Relaxed surfaces of AuCrO2 (R-3m)

Miller indices refer to the conventional cell with roughly a = 3.0 Å, c = 18.0 Å. A slab's termination, or an adsorbate's site, needn't be the most stable one. Unless it was free, the lattice is the bulk crystal's, which may come from another functional.

A (01-12) slab (6 Au, 6 Cr and 12 O atoms), relaxed in r2SCAN:
24
Lattice="3.0109 0 0 0 12.7165 0 0 0 20.434" pbc="T T F"
O 0 4.439 7.252
O 0 10.797 7.252
Au 0 0.077 7.709
Au 0 6.435 7.709
Cr 1.505 3.374 7.79
Cr 1.505 9.732 7.79
O 0 2.085 8.239
O 0 8.444 8.239
O 1.505 3.645 9.692
O 1.505 10.003 9.692
Cr 0 2.466 10.217
Au 1.505 5.645 10.217
Cr 0 8.824 10.217
Au 1.505 12.004 10.217
O 1.505 1.287 10.742
O 1.505 7.646 10.742
O 0 2.847 12.195
O 0 9.205 12.195
Cr 1.505 1.559 12.644
Cr 1.505 7.917 12.644
Au 0 4.855 12.725
Au 0 11.214 12.725
O 0 0.493 13.182
O 0 6.852 13.182

A (01-12) slab with H2O added as an adsorbate (12 Au, 12 Cr, 2 H and 25 O atoms), relaxed in r2SCAN with the first 28 atoms held:
51
Lattice="6.0218 0 0 0 12.7165 0 0 0 20.434" pbc="T T F"
O 0 4.439 6.002
O 3.011 4.439 6.002
O 0 10.797 6.002
O 3.011 10.797 6.002
Au 0 0.077 6.459
Au 3.011 0.077 6.459
Cr 1.505 3.374 6.54
Cr 4.516 3.374 6.54
Au 0 6.435 6.459
Au 3.011 6.435 6.459
Cr 1.505 9.732 6.54
Cr 4.516 9.732 6.54
O 0 2.085 6.989
O 3.011 2.085 6.989
O 0 8.444 6.989
O 3.011 8.444 6.989
O 1.505 3.645 8.442
O 4.516 3.645 8.442
O 1.505 10.003 8.442
O 4.516 10.003 8.442
Cr 0 2.466 8.967
Cr 3.011 2.466 8.967
Au 1.505 5.645 8.967
Au 4.516 5.645 8.967
Cr 0 8.824 8.967
Cr 3.011 8.824 8.967
Au 1.505 12.004 8.967
Au 4.516 12.004 8.967
O 1.504 1.291 9.483
O 4.517 1.283 9.51
O 1.505 7.643 9.498
O 4.517 7.644 9.497
O 0.009 2.87 10.938
O 3.007 2.869 10.935
O 3.011 9.207 10.945
O 6.021 9.211 10.946
Cr 1.514 1.555 11.381
Cr 1.506 7.928 11.396
Cr 4.516 7.927 11.396
Cr 4.514 1.624 11.453
Au 0.006 4.869 11.486
Au 3.006 4.871 11.476
Au 0.001 11.228 11.478
Au 3.013 11.221 11.461
O 2.997 0.492 11.918
O 3.011 6.863 11.946
O 0.02 0.505 11.956
O 0 6.862 11.95
H 4.884 3.327 13.326
O 4.544 2.417 13.397
H 5.2 1.904 13.888

A (01-12) slab with H2O added as an adsorbate (12 Au, 12 Cr, 2 H and 25 O atoms), relaxed in r2SCAN with the first 28 atoms held:
51
Lattice="6.0218 0 0 0 12.7165 0 0 0 20.434" pbc="T T F"
O 0 4.439 6.002
O 3.011 4.439 6.002
O 0 10.797 6.002
O 3.011 10.797 6.002
Au 0 0.077 6.459
Au 3.011 0.077 6.459
Cr 1.505 3.374 6.54
Cr 4.516 3.374 6.54
Au 0 6.435 6.459
Au 3.011 6.435 6.459
Cr 1.505 9.732 6.54
Cr 4.516 9.732 6.54
O 0 2.085 6.989
O 3.011 2.085 6.989
O 0 8.444 6.989
O 3.011 8.444 6.989
O 1.505 3.645 8.442
O 4.516 3.645 8.442
O 1.505 10.003 8.442
O 4.516 10.003 8.442
Cr 0 2.466 8.967
Cr 3.011 2.466 8.967
Au 1.505 5.645 8.967
Au 4.516 5.645 8.967
Cr 0 8.824 8.967
Cr 3.011 8.824 8.967
Au 1.505 12.004 8.967
Au 4.516 12.004 8.967
O 1.506 1.284 9.51
O 4.517 1.288 9.482
O 1.505 7.646 9.494
O 4.516 7.646 9.494
O 3.015 2.856 10.946
O 6.017 2.856 10.945
O 0.001 9.207 10.945
O 3.01 9.207 10.945
Cr 4.515 1.561 11.373
Cr 1.506 7.919 11.394
Cr 4.517 7.92 11.395
Cr 1.505 1.615 11.453
Au 3.014 4.863 11.479
Au 6.019 4.863 11.479
Au 3.014 11.213 11.474
Au 6.018 11.211 11.476
O 3.038 0.489 11.949
O 0 6.859 11.94
O 3.011 6.859 11.94
O 5.992 0.487 11.951
O 1.479 1.967 13.537
H 0.729 1.362 13.68
H 2.256 1.422 13.74

A (01-12) slab with NH3 added as an adsorbate (12 Au, 12 Cr, 3 H, 1 N and 24 O atoms), relaxed in r2SCAN with the first 28 atoms held:
52
Lattice="6.0218 0 0 0 12.7165 0 0 0 20.434" pbc="T T F"
O 0 4.439 6.002
O 3.011 4.439 6.002
O 0 10.797 6.002
O 3.011 10.797 6.002
Au 0 0.077 6.459
Au 3.011 0.077 6.459
Cr 1.505 3.374 6.54
Cr 4.516 3.374 6.54
Au 0 6.435 6.459
Au 3.011 6.435 6.459
Cr 1.505 9.732 6.54
Cr 4.516 9.732 6.54
O 0 2.085 6.989
O 3.011 2.085 6.989
O 0 8.444 6.989
O 3.011 8.444 6.989
O 1.505 3.645 8.442
O 4.516 3.645 8.442
O 1.505 10.003 8.442
O 4.516 10.003 8.442
Cr 0 2.466 8.967
Cr 3.011 2.466 8.967
Au 1.505 5.645 8.967
Au 4.516 5.645 8.967
Cr 0 8.824 8.967
Cr 3.011 8.824 8.967
Au 1.505 12.004 8.967
Au 4.516 12.004 8.967
O 1.505 1.285 9.496
O 4.516 1.286 9.497
O 1.506 7.643 9.506
O 4.516 7.649 9.477
O 0.001 2.85 10.945
O 3.01 2.851 10.945
O 3.019 9.226 10.941
O 6.013 9.225 10.939
Cr 1.505 1.568 11.395
Cr 4.516 1.57 11.395
Cr 4.516 7.9 11.372
Au 0.001 4.864 11.472
Au 3.009 4.865 11.472
Cr 1.504 7.992 11.476
Au 3.019 11.227 11.479
Au 6.014 11.227 11.479
O 3.011 0.505 11.949
O 6.021 0.504 11.948
O 3.029 6.854 11.943
O 6.002 6.853 11.942
N 1.506 8.718 13.461
H 0.703 9.311 13.649
H 2.33 9.281 13.65
H 1.492 7.929 14.097

A (01-12) slab (12 Au, 12 Cr and 24 O atoms), relaxed in r2SCAN with the first 28 atoms held:
48
Lattice="6.0218 0 0 0 12.7165 0 0 0 20.434" pbc="T T F"
O 0 4.439 6.002
O 3.011 4.439 6.002
O 0 10.797 6.002
O 3.011 10.797 6.002
Au 0 0.077 6.459
Au 3.011 0.077 6.459
Cr 1.505 3.374 6.54
Cr 4.516 3.374 6.54
Au 0 6.435 6.459
Au 3.011 6.435 6.459
Cr 1.505 9.732 6.54
Cr 4.516 9.732 6.54
O 0 2.085 6.989
O 3.011 2.085 6.989
O 0 8.444 6.989
O 3.011 8.444 6.989
O 1.505 3.645 8.442
O 4.516 3.645 8.442
O 1.505 10.003 8.442
O 4.516 10.003 8.442
Cr 0 2.466 8.967
Cr 3.011 2.466 8.967
Au 1.505 5.645 8.967
Au 4.516 5.645 8.967
Cr 0 8.824 8.967
Cr 3.011 8.824 8.967
Au 1.505 12.004 8.967
Au 4.516 12.004 8.967
O 1.505 1.287 9.493
O 4.516 1.287 9.493
O 1.505 7.645 9.494
O 4.516 7.646 9.493
O 0 2.848 10.945
O 3.011 2.848 10.945
O 0 9.206 10.945
O 3.011 9.206 10.945
Cr 1.506 1.559 11.394
Cr 4.516 1.559 11.394
Cr 1.506 7.918 11.394
Cr 4.516 7.918 11.394
Au 0 4.856 11.475
Au 3.011 4.856 11.475
Au 0 11.215 11.475
Au 3.011 11.215 11.475
O 0 0.494 11.933
O 3.011 0.494 11.933
O 0 6.852 11.932
O 3.011 6.852 11.932

A (01-12) slab (12 Au, 12 Cr and 24 O atoms), relaxed in HSE06+D4 with the first 28 atoms held:
48
Lattice="6.0218 0 0 0 12.7165 0 0 0 20.434" pbc="T T F"
O 0 4.439 6.002
O 3.011 4.439 6.002
O 0 10.797 6.002
O 3.011 10.797 6.002
Au 0 0.077 6.459
Au 3.011 0.077 6.459
Cr 1.505 3.374 6.54
Cr 4.516 3.374 6.54
Au 0 6.435 6.459
Au 3.011 6.435 6.459
Cr 1.505 9.732 6.54
Cr 4.516 9.732 6.54
O 0 2.085 6.989
O 3.011 2.085 6.989
O 0 8.444 6.989
O 3.011 8.444 6.989
O 1.505 3.645 8.442
O 4.516 3.645 8.442
O 1.505 10.003 8.442
O 4.516 10.003 8.442
Cr 0 2.466 8.967
Cr 3.011 2.466 8.967
Au 1.505 5.645 8.967
Au 4.516 5.645 8.967
Cr 0 8.824 8.967
Cr 3.011 8.824 8.967
Au 1.505 12.004 8.967
Au 4.516 12.004 8.967
O 1.505 1.286 9.469
O 4.516 1.286 9.469
O 1.505 7.644 9.469
O 4.516 7.644 9.469
O 0 2.823 10.937
O 3.011 2.823 10.937
O 0 9.181 10.937
O 3.011 9.181 10.937
Cr 1.505 1.534 11.359
Cr 4.516 1.534 11.359
Cr 1.505 7.892 11.359
Cr 4.516 7.892 11.359
Au 0 4.83 11.452
Au 3.011 4.83 11.452
Au 0 11.188 11.452
Au 3.011 11.188 11.452
O 0 0.467 11.88
O 3.011 0.467 11.88
O 0 6.826 11.88
O 3.011 6.826 11.88

A (01-12) slab with H2O added as an adsorbate (12 Au, 12 Cr, 2 H and 25 O atoms), relaxed in HSE06+D4 with the first 28 atoms held:
51
Lattice="6.0218 0 0 0 12.7165 0 0 0 20.434" pbc="T T F"
O 0 4.439 6.002
O 3.011 4.439 6.002
O 0 10.797 6.002
O 3.011 10.797 6.002
Au 0 0.077 6.459
Au 3.011 0.077 6.459
Cr 1.505 3.374 6.54
Cr 4.516 3.374 6.54
Au 0 6.435 6.459
Au 3.011 6.435 6.459
Cr 1.505 9.732 6.54
Cr 4.516 9.732 6.54
O 0 2.085 6.989
O 3.011 2.085 6.989
O 0 8.444 6.989
O 3.011 8.444 6.989
O 1.505 3.645 8.442
O 4.516 3.645 8.442
O 1.505 10.003 8.442
O 4.516 10.003 8.442
Cr 0 2.466 8.967
Cr 3.011 2.466 8.967
Au 1.505 5.645 8.967
Au 4.516 5.645 8.967
Cr 0 8.824 8.967
Cr 3.011 8.824 8.967
Au 1.505 12.004 8.967
Au 4.516 12.004 8.967
O 1.504 1.289 9.46
O 4.517 1.282 9.486
O 1.505 7.642 9.475
O 4.517 7.642 9.474
O 0.012 2.846 10.929
O 3.005 2.845 10.925
O -0.001 9.185 10.937
O 3.012 9.181 10.936
Cr 1.515 1.532 11.345
Cr 4.514 1.599 11.417
Cr 1.506 7.901 11.361
Cr 4.516 7.9 11.36
Au 3.013 11.193 11.439
Au 0.007 4.842 11.459
Au 3.006 4.843 11.452
Au 0.002 11.199 11.456
O 0.021 0.477 11.901
O 2.997 0.465 11.858
O 0 6.833 11.896
O 3.011 6.835 11.894
O 4.564 2.32 13.386
H 4.927 3.217 13.373
H 5.205 1.752 13.828

A (01-12) slab with NH3 added as an adsorbate (12 Au, 12 Cr, 3 H, 1 N and 24 O atoms), relaxed in HSE06+D4 with the first 28 atoms held:
52
Lattice="6.0218 0 0 0 12.7165 0 0 0 20.434" pbc="T T F"
O 0 4.439 6.002
O 3.011 4.439 6.002
O 0 10.797 6.002
O 3.011 10.797 6.002
Au 0 0.077 6.459
Au 3.011 0.077 6.459
Cr 1.505 3.374 6.54
Cr 4.516 3.374 6.54
Au 0 6.435 6.459
Au 3.011 6.435 6.459
Cr 1.505 9.732 6.54
Cr 4.516 9.732 6.54
O 0 2.085 6.989
O 3.011 2.085 6.989
O 0 8.444 6.989
O 3.011 8.444 6.989
O 1.505 3.645 8.442
O 4.516 3.645 8.442
O 1.505 10.003 8.442
O 4.516 10.003 8.442
Cr 0 2.466 8.967
Cr 3.011 2.466 8.967
Au 1.505 5.645 8.967
Au 4.516 5.645 8.967
Cr 0 8.824 8.967
Cr 3.011 8.824 8.967
Au 1.505 12.004 8.967
Au 4.516 12.004 8.967
O 1.505 1.284 9.474
O 4.516 1.284 9.474
O 1.506 7.641 9.482
O 4.516 7.647 9.453
O 0.001 2.823 10.936
O 3.01 2.823 10.936
O 3.023 9.2 10.931
O 6.01 9.2 10.931
Cr 4.516 7.877 11.336
Cr 1.505 1.541 11.36
Cr 4.516 1.543 11.361
Au 3.012 4.835 11.449
Au 6.021 4.834 11.449
Cr 1.505 7.959 11.436
Au 3.019 11.2 11.455
Au 6.014 11.2 11.455
O 0 0.476 11.899
O 3.011 0.476 11.899
O 3.034 6.824 11.886
O 5.999 6.823 11.885
N 1.5 8.614 13.431
H 0.687 9.183 13.636
H 2.32 9.17 13.642
H 1.49 7.794 14.025
